Relaxed structures from a DFT study of interstitial N at the Σ5 (310)[001] symmetric tilt grain boundary in L12 Al3Sc

They can include metastable forms and reference structures, such as a clean host or a free molecule. Learned potentials proposed many of the starting structures, and made any amorphous part.

A bicrystal and its third vector (Al132NSc44), relaxed in r2SCAN:
177
Lattice="8.1732 0 0 4.0866 12.923 -0.0087 0 -0.0197 29.1577" pbc="T T T"
Al 3.065 8.682 0.65
Al 7.151 8.682 0.65
Al 3.065 2.186 0.863
Al 7.151 2.187 0.863
Al 1.021 0.282 1.243
Al 5.108 0.282 1.243
Al 5.107 6.671 1.207
Al 9.195 6.671 1.207
Al 3.065 4.719 1.86
Al 7.151 4.719 1.86
Sc 7.151 11.265 1.946
Sc 11.238 11.265 1.946
Al 5.108 9.311 2.43
Al 9.194 9.311 2.43
Al 1.022 2.926 2.501
Al 5.107 2.926 2.501
Sc 3.065 7.358 3.216
Sc 7.151 7.357 3.216
Al 3.065 0.921 3.252
Al 7.151 0.919 3.251
Al 5.108 11.908 3.85
Al 9.195 11.908 3.85
Al 5.107 5.433 3.855
Al 9.195 5.433 3.855
Sc 3.065 3.522 4.534
Sc 7.151 3.52 4.532
Al 7.151 9.95 4.488
Al 11.238 9.95 4.489
Al 1.021 1.566 5.148
Al 5.109 1.566 5.148
Al 5.108 8.016 5.146
Al 9.194 8.016 5.146
Al 3.065 6.082 5.812
Al 7.151 6.084 5.812
Sc 7.151 12.547 5.783
Sc 11.238 12.546 5.783
Al 5.108 10.597 6.431
Al 9.195 10.597 6.431
Al 5.108 4.155 6.467
Al 9.194 4.155 6.467
Al 3.065 2.208 7.103
Al 7.151 2.206 7.107
Sc 3.065 8.655 7.108
Sc 7.151 8.656 7.104
Al 1.019 0.27 7.727
Al 5.111 0.27 7.727
Al 5.108 6.721 7.743
Al 9.195 6.721 7.743
Sc 3.065 4.785 8.42
Sc 7.151 4.787 8.418
Al 7.151 11.246 8.361
Al 11.238 11.244 8.369
Al 5.107 9.29 9.039
Al 9.195 9.29 9.039
Al 1.018 2.848 9.06
Al 5.111 2.848 9.06
Sc 3.065 0.901 9.654
Sc 7.151 0.892 9.675
Al 3.065 7.357 9.742
Al 7.151 7.356 9.738
Al 5.11 11.897 10.293
Al 9.192 11.897 10.294
Al 5.109 5.466 10.363
Al 9.193 5.466 10.363
Sc 7.151 9.948 10.892
Sc 11.238 9.952 10.912
Al 3.065 3.442 11.014
Al 7.151 3.442 11.012
Al 1.023 1.52 11.639
Al 5.106 1.52 11.639
Al 5.111 8.063 11.77
Al 9.192 8.063 11.77
Al 7.151 12.49 12.267
Al 11.238 12.462 12.327
Sc 3.065 6.03 12.368
Sc 7.151 6.027 12.367
Al 5.107 4.041 12.695
Al 9.196 4.04 12.695
Al 5.144 10.659 12.774
Al 9.158 10.659 12.774
Sc 3.065 2.224 13.79
Sc 7.151 2.214 13.785
Al 1.062 0.188 14.01
Al 5.068 0.188 14.01
Al 5.109 6.777 14.203
Al 9.194 6.778 14.203
Sc 3.065 8.938 14.167
Sc 7.151 8.953 14.181
Al 5.099 4.202 15.236
Al 9.203 4.202 15.236
Al 5.02 10.732 15.424
Al 9.282 10.732 15.424
N 11.238 10.765 15.52
Al 11.238 12.696 15.716
Al 7.151 6.217 15.788
Al 3.065 6.256 15.809
Al 7.151 12.563 15.832
Sc 1.024 1.599 16.522
Sc 5.106 1.599 16.522
Al 5.142 8.15 16.477
Al 9.161 8.15 16.477
Al 3.065 3.566 17.013
Al 7.151 3.556 17.012
Al 7.151 10.002 17.077
Al 11.238 9.895 17.229
Sc 5.115 5.512 17.804
Sc 9.188 5.512 17.804
Al 5.162 11.97 17.872
Al 9.14 11.97 17.872
Al 7.151 0.947 18.428
Al 3.065 0.984 18.448
Al 3.065 7.427 18.439
Al 7.151 7.457 18.42
Al 1.011 2.925 19.073
Al 5.119 2.925 19.073
Sc 5.112 9.363 19.124
Sc 9.191 9.363 19.124
Al 3.065 4.854 19.734
Al 7.151 4.864 19.736
Al 11.238 11.322 19.736
Al 7.151 11.321 19.752
Sc 1.023 0.345 20.394
Sc 5.106 0.345 20.394
Al 5.105 6.796 20.4
Al 9.197 6.796 20.4
Al 3.065 2.287 21.023
Al 7.151 2.286 21.02
Al 3.065 8.729 21.058
Al 7.151 8.732 21.056
Sc 5.109 4.224 21.696
Sc 9.193 4.224 21.696
Al 5.102 10.677 21.699
Al 9.201 10.677 21.699
Al 3.065 6.159 22.329
Al 7.151 6.162 22.33
Al 7.151 12.615 22.326
Al 11.238 12.616 22.326
Al 1.023 1.641 22.962
Al 5.106 1.641 22.962
Sc 5.107 8.096 23.01
Sc 9.195 8.096 23.01
Al 3.065 3.595 23.635
Al 7.151 3.591 23.632
Al 7.151 10.038 23.654
Al 11.238 10.037 23.655
Al 5.107 5.526 24.329
Al 9.196 5.526 24.329
Sc 5.107 11.992 24.261
Sc 9.195 11.992 24.261
Al 3.065 0.988 24.892
Al 7.151 0.987 24.89
Al 3.065 7.417 24.947
Al 7.151 7.42 24.948
Sc 1.021 2.928 25.498
Sc 5.108 2.928 25.498
Al 5.109 9.447 25.599
Al 9.194 9.448 25.599
Al 7.151 11.365 26.236
Al 11.238 11.365 26.236
Al 3.065 4.823 26.349
Al 7.151 4.825 26.347
Al 1.021 0.408 26.906
Al 5.109 0.408 26.906
Sc 5.108 6.864 26.949
Sc 9.195 6.864 26.949
Al 3.065 8.848 27.274
Al 7.151 8.85 27.273
Al 3.065 2.22 27.375
Al 7.151 2.22 27.376
Sc 5.108 10.657 28.383
Sc 9.195 10.657 28.383
Al 7.151 12.701 28.613
Al 11.238 12.7 28.613
Sc 5.108 3.953 28.729
Sc 9.195 3.953 28.729
Al 3.065 6.086 28.774
Al 7.151 6.088 28.777

A bicrystal and its third vector (Al66NSc22), relaxed in r2SCAN:
89
Lattice="4.0866 0 0 0 12.923 -0.013 -0.0001 -0.0294 29.1848" pbc="T T T"
Al 3.065 8.683 0.654
Al 3.065 2.184 0.865
Al 1.022 0.28 1.246
Al 1.022 6.673 1.209
Al 3.065 4.72 1.86
Sc 3.065 11.266 1.951
Al 1.022 9.311 2.434
Al 1.022 2.928 2.501
Sc 3.065 7.357 3.219
Al 3.065 0.921 3.254
Al 1.022 5.435 3.855
Al 1.022 11.908 3.854
Sc 3.065 3.523 4.534
Al 3.065 9.95 4.494
Al 1.022 8.017 5.149
Al 1.022 1.568 5.152
Al 3.065 6.083 5.816
Sc 3.065 12.548 5.786
Al 1.022 10.598 6.437
Al 1.022 4.155 6.471
Al 3.065 2.209 7.108
Sc 3.065 8.655 7.111
Al 1.022 0.273 7.729
Al 1.022 6.721 7.751
Sc 3.065 4.787 8.425
Al 3.065 11.248 8.369
Al 1.022 9.291 9.043
Al 1.022 2.852 9.06
Sc 3.065 0.902 9.665
Al 3.065 7.356 9.751
Al 1.022 11.9 10.3
Al 1.022 5.468 10.375
Sc 3.065 9.951 10.904
Al 3.065 3.446 11.022
Al 1.021 1.523 11.641
Al 1.022 8.066 11.78
Al 3.065 12.48 12.294
Sc 3.065 6.034 12.385
Al 1.022 4.043 12.71
Al 1.021 10.659 12.775
Sc 3.065 2.218 13.795
Al 1.021 0.205 14.003
Al 1.022 6.774 14.223
Sc 3.065 8.976 14.221
Al 1.021 4.181 15.255
Al 1.022 10.752 15.416
N 3.065 10.756 15.548
Al 3.065 12.659 15.745
Al 3.065 6.227 15.826
Sc 1.021 1.568 16.541
Al 1.021 8.096 16.528
Al 3.065 3.532 17.033
Al 3.065 9.905 17.238
Sc 1.021 5.474 17.833
Al 1.021 11.97 17.93
Al 3.065 7.409 18.436
Al 3.065 0.938 18.465
Al 1.021 2.899 19.098
Sc 1.021 9.344 19.147
Al 3.065 4.83 19.76
Al 3.065 11.31 19.771
Sc 1.021 0.333 20.442
Al 1.021 6.771 20.424
Al 3.065 2.266 21.051
Al 3.065 8.714 21.079
Sc 1.021 4.202 21.721
Al 1.021 10.657 21.727
Al 3.065 6.139 22.355
Al 3.065 12.597 22.36
Al 1.021 1.625 22.997
Sc 1.021 8.076 23.033
Al 3.065 3.576 23.665
Al 3.065 10.017 23.682
Sc 1.021 11.972 24.289
Al 1.021 5.507 24.356
Al 3.065 0.967 24.925
Al 3.065 7.4 24.972
Sc 1.021 2.909 25.533
Al 1.021 9.427 25.626
Al 3.065 11.343 26.266
Al 3.065 4.806 26.374
Al 1.021 0.386 26.938
Sc 1.021 6.843 26.974
Al 3.065 8.828 27.303
Al 3.065 2.199 27.407
Sc 1.021 10.635 28.416
Al 3.065 12.677 28.644
Sc 1.021 3.935 28.757
Al 3.065 6.068 28.802
